Relaxed structures from a DFT study of an adatom of Ti on free-standing monolayer MoS2 (2H) under 4% biaxial tension

They can include metastable forms and reference structures, such as a clean host or a free molecule. Learned potentials proposed many of the starting structures, and made any amorphous part.

A slab (Mo36S72Ti, charge +1, net moment 3 μB), relaxed in r2SCAN+rVV10:
109
Lattice="19.7951 0 0 -9.8976 17.1431 0 0 0 19" pbc="T T F"
S 3.308 1.899 7.447
S 6.601 1.9 7.418
S 9.895 1.9 7.418
S 13.19 1.9 7.446
S 1.65 4.77 7.447
S 4.952 4.763 7.418
S 8.248 4.761 7.406
S 11.545 4.763 7.416
S 14.847 4.771 7.446
S -3.296 7.611 7.442
S -0.002 7.611 7.443
S 3.298 7.623 7.419
S 6.598 7.619 7.406
S 9.898 7.619 7.406
S 13.199 7.623 7.418
S -4.947 10.477 7.426
S -1.649 10.473 7.43
S 1.649 10.477 7.426
S 4.945 10.476 7.418
S 8.248 10.473 7.417
S 11.552 10.476 7.418
S -6.603 13.339 7.443
S -3.301 13.334 7.43
S 0.003 13.334 7.43
S 3.306 13.339 7.442
S 6.591 13.33 7.447
S 9.906 13.329 7.448
S -4.956 16.192 7.443
S -1.649 16.188 7.426
S 1.659 16.192 7.442
S -1.649 4.739 7.504
S -8.267 16.202 7.504
S 4.97 16.202 7.505
S -0.01 1.898 7.553
S 16.507 1.899 7.553
S 8.249 16.203 7.552
Mo 6.604 0.001 8.947
Mo 9.894 0.001 8.946
Mo 4.969 2.862 8.946
Mo 8.249 2.859 8.931
Mo 11.529 2.862 8.944
Mo 3.314 5.728 8.946
Mo 6.604 5.717 8.927
Mo 9.893 5.717 8.926
Mo 13.183 5.728 8.944
Mo -4.952 8.575 8.946
Mo 1.654 8.575 8.947
Mo 4.952 8.57 8.931
Mo 8.248 8.565 8.926
Mo 11.545 8.57 8.931
Mo -6.597 11.424 8.947
Mo -3.298 11.428 8.947
Mo 0.001 11.428 8.947
Mo 3.298 11.424 8.946
Mo 6.594 11.41 8.945
Mo 9.903 11.409 8.945
Mo -1.649 14.285 8.947
Mo 3.316 0 8.985
Mo 13.182 0 8.984
Mo 1.705 2.888 8.977
Mo 14.792 2.888 8.976
Mo -3.307 5.727 8.984
Mo 0.009 5.727 8.985
Mo -1.649 8.576 8.956
Mo 8.249 14.223 8.977
Mo -8.239 14.272 8.985
Mo -4.944 14.283 8.956
Mo 1.647 14.283 8.956
Mo 4.942 14.272 8.984
Mo -1.649 2.874 9.07
Mo -9.882 17.134 9.07
Mo 6.586 17.135 9.071
S 8.249 4.767 10.446
S 6.603 7.616 10.446
S 9.894 7.616 10.446
S 3.357 1.921 10.486
S 6.616 1.91 10.46
S 9.882 1.91 10.459
S 13.14 1.922 10.486
S -1.649 4.818 10.526
S 1.693 4.802 10.486
S 4.97 4.774 10.456
S 11.527 4.774 10.455
S 14.803 4.803 10.486
S -3.307 7.642 10.48
S 0.008 7.643 10.48
S 3.313 7.63 10.459
S 13.184 7.63 10.459
S -4.949 10.475 10.465
S -1.649 10.482 10.468
S 1.651 10.476 10.465
S 4.946 10.459 10.459
S 8.248 10.452 10.456
S 11.55 10.459 10.459
S -6.581 13.314 10.481
S -3.293 13.33 10.468
S -0.004 13.33 10.468
S 3.283 13.315 10.48
S 6.585 13.276 10.486
S 9.912 13.276 10.486
S -8.198 16.162 10.526
S -4.923 16.185 10.481
S -1.649 16.191 10.465
S 1.626 16.185 10.48
S 4.902 16.163 10.525
S 0.14 1.984 10.615
S 16.357 1.986 10.616
S 8.25 16.03 10.616
Ti 18.146 0.953 11.594

A slab (Mo36S72Ti, charge +1, net moment 1 μB), relaxed in r2SCAN+rVV10:
109
Lattice="19.7951 0 0 -9.8976 17.1431 0 0 0 19" pbc="T T F"
S 0.001 1.931 7.292
S 3.318 1.915 7.272
S 6.607 1.91 7.265
S 9.898 1.91 7.258
S 13.189 1.91 7.265
S 16.479 1.915 7.271
S -1.661 4.769 7.269
S 1.662 4.769 7.269
S 4.958 4.767 7.265
S 8.252 4.764 7.257
S 11.544 4.764 7.257
S 14.838 4.767 7.265
S -3.302 7.623 7.256
S 0.001 7.619 7.26
S 3.304 7.623 7.256
S 6.604 7.617 7.258
S 9.898 7.615 7.257
S 13.193 7.616 7.258
S -4.947 10.471 7.256
S -1.649 10.476 7.254
S 1.651 10.476 7.254
S 4.948 10.471 7.256
S 8.249 10.466 7.265
S 11.548 10.466 7.265
S -6.597 13.32 7.269
S -3.299 13.334 7.259
S 0.001 13.334 7.254
S 3.3 13.333 7.26
S 6.599 13.319 7.269
S 9.898 13.313 7.272
S -8.225 16.178 7.293
S -4.936 16.197 7.269
S -1.644 16.192 7.256
S 1.645 16.192 7.256
S 4.937 16.197 7.269
S 8.226 16.177 7.292
Mo 0 0 8.774
Mo 3.339 0.023 8.798
Mo 6.616 0.001 8.781
Mo 9.898 0.002 8.775
Mo 13.18 0.001 8.78
Mo 16.458 0.023 8.797
Mo 1.69 2.879 8.798
Mo 4.965 2.866 8.79
Mo 8.255 2.863 8.778
Mo 11.542 2.863 8.778
Mo 14.831 2.866 8.789
Mo 18.107 2.88 8.797
Mo -3.308 5.728 8.78
Mo 0.001 5.719 8.782
Mo 3.31 5.729 8.781
Mo 6.607 5.717 8.778
Mo 9.898 5.714 8.777
Mo 13.189 5.717 8.778
Mo -1.651 8.574 8.773
Mo 1.653 8.574 8.774
Mo 4.952 8.57 8.775
Mo 8.251 8.563 8.778
Mo 11.546 8.563 8.778
Mo 14.845 8.57 8.775
Mo -6.59 11.413 8.781
Mo -3.297 11.425 8.773
Mo 0.001 11.429 8.771
Mo 3.299 11.425 8.774
Mo 6.592 11.413 8.781
Mo 9.899 11.41 8.79
Mo 8.249 14.24 8.798
Mo 11.547 14.241 8.797
Mo -4.944 14.284 8.782
Mo -1.645 14.286 8.773
Mo 1.647 14.286 8.773
Mo 4.945 14.283 8.782
S 0 1.931 10.285
S 3.332 1.923 10.312
S 6.619 1.908 10.299
S 9.898 1.907 10.294
S 13.177 1.908 10.298
S 16.465 1.923 10.312
S -1.664 4.789 10.299
S 1.665 4.789 10.299
S 4.963 4.778 10.299
S 8.254 4.765 10.296
S 11.543 4.765 10.296
S 14.834 4.777 10.298
S -3.301 7.629 10.294
S 0.001 7.627 10.292
S 3.303 7.63 10.295
S 6.602 7.618 10.295
S 9.898 7.613 10.296
S 13.195 7.617 10.294
S -4.94 10.468 10.295
S -1.647 10.477 10.29
S 1.649 10.477 10.29
S 4.942 10.468 10.295
S 8.242 10.457 10.299
S 11.555 10.457 10.299
S -6.582 13.307 10.299
S -3.291 13.329 10.291
S 0.001 13.332 10.29
S 3.293 13.329 10.292
S 6.583 13.307 10.3
S 9.898 13.297 10.312
S -8.225 16.178 10.285
S -4.917 16.19 10.3
S -1.638 16.188 10.295
S 1.64 16.188 10.295
S 4.919 16.19 10.299
S 8.226 16.178 10.285
Ti 0 0 11.746

A slab (Mo36S72Ti, charge +1, net moment 3 μB), relaxed in r2SCAN+rVV10:
109
Lattice="19.7951 0 0 -9.8976 17.1431 0 0 0 19" pbc="T T F"
S 3.308 1.904 7.444
S 6.602 1.904 7.418
S 9.895 1.904 7.418
S 13.188 1.904 7.444
S 1.65 4.775 7.444
S 4.952 4.767 7.417
S 8.248 4.765 7.408
S 11.544 4.767 7.417
S 14.846 4.775 7.444
S -3.297 7.615 7.441
S -0.002 7.615 7.441
S 3.298 7.627 7.418
S 6.598 7.622 7.408
S 9.898 7.622 7.408
S 13.198 7.627 7.418
S -4.947 10.481 7.426
S -1.649 10.478 7.429
S 1.648 10.481 7.426
S 4.944 10.478 7.418
S 8.248 10.476 7.417
S 11.552 10.478 7.418
S -6.603 13.342 7.441
S -3.301 13.338 7.429
S 0.002 13.338 7.429
S 3.305 13.342 7.441
S 6.59 13.331 7.444
S 9.906 13.331 7.444
S -4.956 16.196 7.441
S -1.649 16.192 7.426
S 1.657 16.196 7.441
S -0.011 1.902 7.55
S 16.507 1.902 7.55
S -1.649 4.741 7.501
S -8.269 16.206 7.501
S 4.97 16.206 7.501
S 8.248 16.206 7.55
Mo 6.603 0.004 8.946
Mo 9.893 0.004 8.946
Mo 4.968 2.866 8.944
Mo 8.248 2.863 8.932
Mo 11.528 2.866 8.944
Mo 3.313 5.731 8.944
Mo 6.604 5.72 8.929
Mo 9.893 5.72 8.929
Mo 13.183 5.731 8.944
Mo -4.952 8.578 8.946
Mo 1.653 8.578 8.946
Mo 4.951 8.573 8.933
Mo 8.248 8.569 8.929
Mo 11.545 8.573 8.933
Mo -6.597 11.427 8.946
Mo -3.299 11.432 8.946
Mo 0 11.432 8.946
Mo 3.298 11.427 8.946
Mo 6.594 11.413 8.944
Mo 9.903 11.413 8.945
Mo -1.649 14.289 8.946
Mo 3.315 0.004 8.981
Mo 13.182 0.004 8.981
Mo 1.704 2.892 8.972
Mo 14.792 2.892 8.972
Mo -3.307 5.731 8.981
Mo 0.008 5.731 8.981
Mo -1.649 8.579 8.954
Mo 8.248 14.226 8.973
Mo -8.241 14.275 8.981
Mo -4.945 14.287 8.954
Mo 1.646 14.287 8.954
Mo 4.942 14.275 8.981
Mo -1.649 2.878 9.068
Mo -9.882 17.138 9.068
Mo 6.584 17.138 9.068
S 8.248 4.77 10.448
S 6.603 7.62 10.448
S 9.894 7.62 10.448
S 3.355 1.925 10.484
S 6.614 1.913 10.459
S 9.882 1.913 10.459
S 13.141 1.925 10.483
S -1.649 4.822 10.522
S 1.692 4.805 10.484
S 4.969 4.777 10.456
S 11.528 4.777 10.456
S 14.804 4.805 10.484
S -3.307 7.645 10.478
S 0.008 7.645 10.478
S 3.312 7.633 10.459
S 13.184 7.633 10.459
S -4.949 10.479 10.465
S -1.649 10.485 10.468
S 1.65 10.479 10.465
S 4.946 10.463 10.46
S 8.248 10.456 10.456
S 11.55 10.463 10.46
S -6.582 13.319 10.478
S -3.294 13.334 10.468
S -0.005 13.334 10.468
S 3.283 13.319 10.478
S 6.585 13.28 10.484
S 9.911 13.28 10.484
S -8.198 16.165 10.522
S -4.925 16.189 10.478
S -1.649 16.194 10.465
S 1.626 16.189 10.478
S 4.9 16.165 10.522
S 0.139 1.988 10.611
S 16.357 1.988 10.611
S 8.248 16.033 10.611
Ti 18.145 0.955 11.592

A slab (Mo36S72Ti, charge +2, net moment 2 μB), relaxed in HSE06:
109
Lattice="19.6581 0 0 -9.829 17.0244 0 0 0 19" pbc="T T F"
S 3.288 1.898 7.244
S 6.557 1.898 7.226
S 9.829 1.896 7.217
S 13.101 1.898 7.226
S 16.37 1.899 7.244
S -1.648 4.726 7.236
S 1.647 4.726 7.235
S 4.921 4.729 7.226
S 8.193 4.73 7.217
S 11.465 4.731 7.217
S 14.736 4.73 7.226
S -3.281 7.565 7.218
S 0 7.56 7.22
S 3.28 7.565 7.217
S 6.556 7.564 7.217
S 9.829 7.564 7.217
S 13.101 7.564 7.217
S -4.918 10.401 7.218
S -1.64 10.403 7.214
S 1.64 10.403 7.213
S 4.917 10.401 7.217
S 8.194 10.398 7.226
S 11.464 10.398 7.226
S -6.56 13.235 7.236
S -3.282 13.245 7.22
S 0 13.244 7.214
S 3.282 13.245 7.22
S 6.56 13.235 7.235
S 9.829 13.228 7.244
S -4.913 16.088 7.236
S -1.637 16.083 7.218
S 1.637 16.083 7.218
S 4.913 16.088 7.236
S 0 1.908 7.262
S -8.177 16.07 7.263
S 8.177 16.071 7.263
Mo 0 0 8.747
Mo 6.563 0.004 8.738
Mo 9.829 0.004 8.728
Mo 13.095 0.004 8.738
Mo 4.928 2.845 8.748
Mo 8.196 2.842 8.732
Mo 11.462 2.842 8.732
Mo 14.73 2.846 8.749
Mo 0 5.675 8.74
Mo 3.285 5.682 8.737
Mo 6.559 5.677 8.731
Mo 9.829 5.675 8.729
Mo 13.099 5.677 8.732
Mo 16.373 5.682 8.738
Mo -1.64 8.512 8.727
Mo 1.64 8.512 8.727
Mo 4.917 8.511 8.728
Mo 8.192 8.506 8.732
Mo 11.466 8.506 8.732
Mo 14.74 8.511 8.728
Mo -3.278 11.348 8.727
Mo 0 11.35 8.723
Mo 3.277 11.348 8.727
Mo 6.551 11.339 8.737
Mo 9.829 11.334 8.749
Mo 13.107 11.339 8.738
Mo -4.915 14.187 8.74
Mo -1.638 14.189 8.727
Mo 1.637 14.189 8.727
Mo 4.914 14.187 8.74
Mo 3.3 0.016 8.766
Mo 16.358 0.016 8.766
Mo 1.664 2.851 8.765
Mo 17.994 2.851 8.766
Mo 8.192 14.158 8.765
Mo 11.465 14.158 8.766
S 9.829 1.894 10.242
S 4.929 4.744 10.25
S 8.196 4.732 10.243
S 11.461 4.732 10.243
S -3.28 7.576 10.242
S 0 7.574 10.241
S 3.28 7.576 10.242
S 6.555 7.565 10.242
S 9.829 7.56 10.243
S 13.103 7.565 10.242
S -4.909 10.396 10.242
S -1.637 10.405 10.236
S 1.637 10.405 10.236
S 4.908 10.396 10.242
S -3.27 13.238 10.241
S 0 13.24 10.236
S 3.27 13.238 10.241
S -1.628 16.078 10.242
S 1.628 16.077 10.242
S 0 1.914 10.259
S 3.308 1.91 10.269
S 6.572 1.897 10.25
S 13.085 1.897 10.25
S 16.35 1.91 10.269
S 14.729 4.744 10.25
S -1.653 4.756 10.254
S 1.652 4.756 10.254
S 8.185 10.384 10.25
S 11.472 10.384 10.25
S -6.537 13.216 10.255
S 6.536 13.215 10.254
S 9.829 13.205 10.269
S -8.172 16.068 10.26
S -4.884 16.078 10.255
S 4.884 16.078 10.254
S 8.171 16.067 10.26
Ti 0 0.002 11.787

A slab (Mo36S72Ti, charge +2, net moment 2 μB), relaxed in HSE06:
109
Lattice="19.6581 0 0 -9.829 17.0244 0 0 0 19" pbc="T T F"
S 3.285 1.896 7.415
S 6.557 1.892 7.386
S 9.826 1.892 7.385
S 13.097 1.896 7.415
S 1.647 4.734 7.415
S 4.92 4.732 7.388
S 8.191 4.73 7.378
S 11.462 4.732 7.388
S 14.736 4.734 7.415
S -3.276 7.558 7.402
S 0.001 7.558 7.402
S 3.279 7.569 7.385
S 6.555 7.565 7.378
S 9.828 7.565 7.378
S 13.103 7.569 7.385
S -4.915 10.403 7.387
S -1.638 10.4 7.389
S 1.639 10.403 7.387
S 4.914 10.4 7.385
S 8.191 10.397 7.388
S 11.469 10.4 7.385
S -6.56 13.245 7.403
S -3.279 13.243 7.39
S 0.003 13.243 7.389
S 3.284 13.245 7.403
S 6.553 13.231 7.415
S 9.83 13.231 7.415
S -4.921 16.083 7.403
S -1.638 16.079 7.388
S 1.645 16.083 7.403
S -0.001 1.891 7.504
S 16.383 1.891 7.504
S -1.638 4.709 7.454
S -8.208 16.088 7.454
S 4.932 16.088 7.454
S 8.191 16.079 7.504
Mo 3.288 0.001 8.935
Mo 6.558 0.002 8.902
Mo 9.825 0.002 8.902
Mo 13.094 0.001 8.934
Mo 4.935 2.843 8.908
Mo 8.191 2.841 8.894
Mo 11.447 2.843 8.907
Mo -3.283 5.684 8.934
Mo 0.008 5.684 8.934
Mo 3.292 5.689 8.907
Mo 6.559 5.678 8.892
Mo 9.824 5.678 8.892
Mo 13.091 5.689 8.907
Mo -1.638 8.514 8.908
Mo 1.643 8.514 8.902
Mo 4.918 8.51 8.894
Mo 8.191 8.505 8.892
Mo 11.464 8.51 8.894
Mo 14.739 8.515 8.902
Mo -3.276 11.349 8.899
Mo 0.001 11.349 8.899
Mo 3.277 11.344 8.902
Mo 6.548 11.329 8.907
Mo 9.835 11.329 8.907
Mo 13.106 11.344 8.902
Mo -8.186 14.176 8.935
Mo -4.912 14.186 8.908
Mo -1.638 14.187 8.899
Mo 1.636 14.185 8.908
Mo 4.91 14.175 8.934
Mo -1.638 2.856 9.013
Mo 1.694 2.869 8.952
Mo 14.688 2.869 8.951
Mo 8.191 14.122 8.952
Mo -9.812 17.014 9.013
Mo 6.536 17.014 9.013
S 3.338 1.903 10.44
S 6.571 1.895 10.413
S 9.812 1.895 10.413
S 13.044 1.903 10.44
S 4.937 4.741 10.413
S 8.191 4.733 10.404
S 11.446 4.741 10.413
S 1.679 4.777 10.44
S 14.703 4.776 10.44
S -3.283 7.588 10.424
S 0.008 7.588 10.424
S 3.289 7.579 10.413
S 6.557 7.564 10.404
S 9.826 7.564 10.404
S 13.094 7.579 10.412
S -4.914 10.404 10.412
S -1.638 10.409 10.412
S 1.638 10.404 10.412
S 4.909 10.386 10.413
S 8.191 10.378 10.413
S 11.473 10.386 10.413
S -6.537 13.224 10.425
S -3.271 13.238 10.413
S -0.004 13.238 10.413
S 3.262 13.223 10.425
S 6.532 13.182 10.44
S 9.851 13.182 10.44
S -4.892 16.074 10.425
S -1.638 16.078 10.412
S 1.616 16.074 10.425
S 0.119 1.96 10.5
S 16.262 1.96 10.501
S -1.638 4.787 10.467
S 8.191 15.94 10.501
S -8.14 16.049 10.467
S 4.864 16.049 10.467
Ti 18.02 0.945 11.622

A slab (Mo36S72Ti, charge +1, net moment 3 μB), relaxed in HSE06:
109
Lattice="19.6581 0 0 -9.829 17.0244 0 0 0 19" pbc="T T F"
S 9.829 1.895 7.247
S 8.194 4.73 7.246
S 11.465 4.73 7.246
S -3.279 7.57 7.245
S 3.28 7.57 7.245
S 6.557 7.563 7.247
S 9.83 7.562 7.246
S 13.102 7.564 7.247
S -4.912 10.399 7.246
S -1.638 10.403 7.243
S 1.639 10.403 7.243
S 4.912 10.398 7.245
S 0 13.241 7.243
S 3.278 13.241 7.25
S -1.633 16.078 7.246
S 1.633 16.078 7.245
S 0 1.911 7.299
S 3.296 1.902 7.266
S 6.562 1.895 7.256
S 13.097 1.895 7.255
S 16.363 1.902 7.265
S -1.65 4.734 7.261
S 1.651 4.734 7.262
S 4.923 4.734 7.256
S 14.736 4.734 7.255
S 0 7.564 7.25
S 8.191 10.393 7.256
S 11.469 10.394 7.256
S -6.554 13.227 7.262
S -3.278 13.242 7.251
S 6.554 13.227 7.261
S 9.829 13.218 7.266
S -8.174 16.068 7.299
S -4.903 16.086 7.262
S 4.903 16.086 7.261
S 8.173 16.068 7.299
Mo 0 -0.001 8.784
Mo 3.32 0.027 8.785
Mo 6.571 -0.001 8.764
Mo 9.829 0.001 8.756
Mo 13.087 -0.001 8.763
Mo 16.337 0.027 8.784
Mo 4.931 2.846 8.774
Mo 8.198 2.842 8.76
Mo 11.461 2.842 8.759
Mo 14.727 2.846 8.773
Mo 1.685 2.861 8.785
Mo 17.974 2.861 8.785
Mo -3.284 5.691 8.764
Mo 0 5.678 8.766
Mo 3.286 5.691 8.764
Mo 6.561 5.677 8.759
Mo 9.83 5.674 8.757
Mo 13.098 5.677 8.759
Mo -4.915 8.511 8.756
Mo -1.64 8.515 8.755
Mo 1.641 8.515 8.755
Mo 4.916 8.511 8.756
Mo 8.193 8.503 8.759
Mo 11.467 8.503 8.759
Mo -6.542 11.333 8.764
Mo -3.274 11.345 8.756
Mo 0 11.349 8.752
Mo 3.274 11.345 8.755
Mo 6.543 11.333 8.763
Mo 9.83 11.33 8.773
Mo 8.192 14.134 8.784
Mo 11.465 14.134 8.785
Mo -4.911 14.184 8.767
Mo -1.634 14.187 8.756
Mo 1.634 14.187 8.755
Mo 4.911 14.184 8.766
S 0 1.93 10.271
S 3.314 1.913 10.292
S 6.575 1.894 10.273
S 9.829 1.893 10.268
S 13.083 1.894 10.273
S 16.344 1.913 10.291
S 4.929 4.746 10.273
S 8.197 4.732 10.269
S 11.463 4.732 10.269
S 14.73 4.746 10.273
S -1.654 4.759 10.277
S 1.655 4.759 10.277
S -3.278 7.578 10.269
S 0.001 7.575 10.266
S 3.28 7.578 10.269
S 6.555 7.565 10.268
S 9.83 7.56 10.269
S 13.104 7.565 10.268
S -4.904 10.395 10.27
S -1.635 10.404 10.264
S 1.636 10.404 10.264
S 4.905 10.394 10.269
S 8.183 10.382 10.273
S 11.476 10.382 10.273
S -6.535 13.211 10.277
S -3.268 13.236 10.266
S 0 13.238 10.264
S 3.268 13.235 10.266
S 6.534 13.211 10.277
S 9.829 13.196 10.292
S -8.157 16.058 10.271
S -4.88 16.077 10.278
S -1.626 16.074 10.27
S 1.626 16.074 10.269
S 4.879 16.077 10.276
S 8.156 16.058 10.271
Ti -0.001 -0.001 11.757

A slab (Mo36S72Ti, charge +1, net moment 3 μB), relaxed in HSE06:
109
Lattice="19.6581 0 0 -9.829 17.0244 0 0 0 19" pbc="T T F"
S 3.285 1.887 7.436
S 6.555 1.888 7.409
S 9.825 1.888 7.409
S 13.096 1.887 7.436
S 1.638 4.74 7.437
S 4.917 4.731 7.408
S 8.19 4.729 7.399
S 11.464 4.731 7.408
S 14.743 4.74 7.436
S -3.275 7.56 7.431
S -0.003 7.56 7.431
S 3.274 7.571 7.409
S 6.552 7.567 7.399
S 9.829 7.567 7.399
S 13.106 7.571 7.409
S -4.913 10.405 7.416
S -1.638 10.402 7.419
S 1.636 10.405 7.416
S 4.909 10.403 7.409
S 8.19 10.401 7.408
S 11.471 10.403 7.409
S -6.558 13.247 7.431
S -3.278 13.242 7.419
S 0.001 13.242 7.419
S 3.281 13.247 7.431
S 6.543 13.237 7.436
S 9.838 13.237 7.437
S -4.922 16.08 7.431
S -1.639 16.077 7.416
S 1.645 16.08 7.431
S -0.013 1.885 7.544
S 16.393 1.885 7.544
S -1.639 4.704 7.493
S -8.213 16.091 7.493
S 4.936 16.092 7.494
S 8.191 16.093 7.544
Mo 6.557 0.001 8.928
Mo 9.824 0.001 8.928
Mo 4.933 2.842 8.927
Mo 8.19 2.84 8.915
Mo 11.448 2.842 8.927
Mo 3.289 5.689 8.927
Mo 6.557 5.678 8.911
Mo 9.824 5.678 8.911
Mo 13.092 5.689 8.927
Mo -4.918 8.517 8.928
Mo -1.639 8.518 8.937
Mo 1.64 8.517 8.928
Mo 4.916 8.512 8.915
Mo 8.19 8.507 8.911
Mo 11.465 8.512 8.915
Mo -6.551 11.345 8.928
Mo 3.274 11.346 8.929
Mo 6.547 11.332 8.927
Mo 9.834 11.331 8.927
Mo -3.276 11.35 8.928
Mo -0.001 11.35 8.928
Mo -4.91 14.185 8.937
Mo -1.638 14.187 8.928
Mo 1.634 14.185 8.937
Mo 3.292 0 8.964
Mo 13.089 0 8.964
Mo 1.69 2.868 8.958
Mo 14.691 2.868 8.958
Mo -3.284 5.689 8.965
Mo 0.007 5.689 8.965
Mo 8.191 14.127 8.958
Mo -8.182 14.174 8.964
Mo 4.906 14.174 8.965
Mo -1.639 2.855 9.056
Mo -9.814 17.016 9.055
Mo 6.538 17.016 9.056
S 6.568 1.897 10.434
S 9.813 1.897 10.434
S 4.934 4.741 10.431
S 8.19 4.734 10.422
S 11.447 4.741 10.431
S 3.288 7.578 10.434
S 6.556 7.564 10.423
S 9.825 7.564 10.422
S 13.093 7.578 10.434
S -4.915 10.404 10.439
S -1.639 10.41 10.442
S 1.637 10.404 10.439
S 4.91 10.388 10.434
S 8.19 10.382 10.431
S 11.47 10.388 10.434
S -3.271 13.238 10.442
S -0.006 13.238 10.442
S -1.639 16.079 10.439
S 3.332 1.908 10.459
S 13.049 1.908 10.459
S -1.639 4.791 10.499
S 1.68 4.77 10.459
S 14.701 4.77 10.459
S -3.284 7.591 10.453
S 0.007 7.591 10.453
S -6.535 13.223 10.453
S 3.259 13.223 10.453
S 6.538 13.185 10.459
S 9.843 13.185 10.459
S -8.137 16.048 10.499
S 4.861 16.048 10.499
S -4.89 16.073 10.453
S 1.613 16.073 10.453
S 0.139 1.972 10.583
S 16.243 1.972 10.585
S 8.191 15.919 10.584
Ti 18.021 0.947 11.601

A slab (Mo36S72Ti, charge +1, net moment 1 μB), relaxed in HSE06:
109
Lattice="19.6581 0 0 -9.829 17.0244 0 0 0 19" pbc="T T F"
S 9.829 1.896 7.249
S 8.194 4.731 7.248
S 11.464 4.731 7.248
S -3.279 7.572 7.247
S 3.28 7.572 7.247
S 6.557 7.564 7.249
S 9.829 7.563 7.248
S 13.101 7.564 7.249
S -4.912 10.399 7.247
S -1.638 10.404 7.244
S 1.639 10.404 7.244
S 4.912 10.399 7.247
S 0 13.242 7.244
S -1.633 16.079 7.247
S 1.633 16.079 7.247
S 0 1.92 7.292
S 3.296 1.903 7.266
S 6.562 1.896 7.257
S 13.096 1.896 7.257
S 16.362 1.903 7.266
S -1.651 4.737 7.262
S 1.652 4.737 7.262
S 4.923 4.735 7.257
S 14.735 4.735 7.257
S 0 7.566 7.251
S 8.19 10.394 7.257
S 11.468 10.394 7.257
S -6.553 13.227 7.262
S -3.277 13.242 7.251
S 3.277 13.242 7.251
S 6.553 13.227 7.262
S 9.829 13.22 7.266
S -8.168 16.066 7.292
S -4.902 16.087 7.262
S 4.902 16.087 7.262
S 8.168 16.066 7.292
Mo 0 0.001 8.767
Mo 3.32 0.026 8.784
Mo 6.572 -0.001 8.765
Mo 9.829 0.001 8.758
Mo 13.086 -0.001 8.765
Mo 16.338 0.026 8.784
Mo 4.931 2.848 8.774
Mo 8.198 2.843 8.761
Mo 11.461 2.843 8.761
Mo 14.727 2.847 8.774
Mo 1.682 2.863 8.784
Mo 17.976 2.864 8.784
Mo -3.285 5.692 8.764
Mo 0 5.68 8.766
Mo 3.286 5.692 8.764
Mo 6.561 5.678 8.761
Mo 9.829 5.675 8.759
Mo 13.097 5.678 8.761
Mo -4.915 8.512 8.758
Mo -1.64 8.517 8.756
Mo 1.641 8.516 8.756
Mo 4.916 8.512 8.758
Mo 8.193 8.504 8.761
Mo 11.466 8.504 8.761
Mo -6.542 11.334 8.765
Mo -3.274 11.346 8.756
Mo 0 11.35 8.753
Mo 3.274 11.346 8.756
Mo 6.543 11.334 8.765
Mo 9.829 11.331 8.774
Mo 8.191 14.138 8.784
Mo 11.467 14.138 8.784
Mo -4.91 14.185 8.766
Mo -1.634 14.187 8.756
Mo 1.634 14.187 8.756
Mo 4.911 14.185 8.766
S 0 1.927 10.263
S 3.312 1.913 10.291
S 6.575 1.895 10.274
S 9.829 1.894 10.269
S 13.083 1.895 10.274
S 16.346 1.913 10.291
S 4.928 4.747 10.274
S 8.196 4.732 10.271
S 11.462 4.732 10.271
S 14.73 4.747 10.274
S -1.655 4.761 10.277
S 1.655 4.761 10.277
S -3.279 7.58 10.27
S 0 7.577 10.266
S 3.279 7.58 10.27
S 6.555 7.566 10.269
S 9.829 7.561 10.271
S 13.104 7.566 10.269
S -4.905 10.396 10.27
S -1.636 10.405 10.265
S 1.636 10.405 10.265
S 4.905 10.396 10.27
S 8.183 10.384 10.274
S 11.476 10.384 10.274
S -6.535 13.212 10.277
S -3.268 13.237 10.266
S 0 13.239 10.265
S 3.268 13.237 10.266
S 6.535 13.212 10.277
S 9.829 13.201 10.291
S -8.162 16.063 10.263
S -4.88 16.078 10.277
S -1.626 16.074 10.27
S 1.626 16.075 10.27
S 4.88 16.078 10.277
S 8.162 16.062 10.263
Ti 0 0.001 11.756
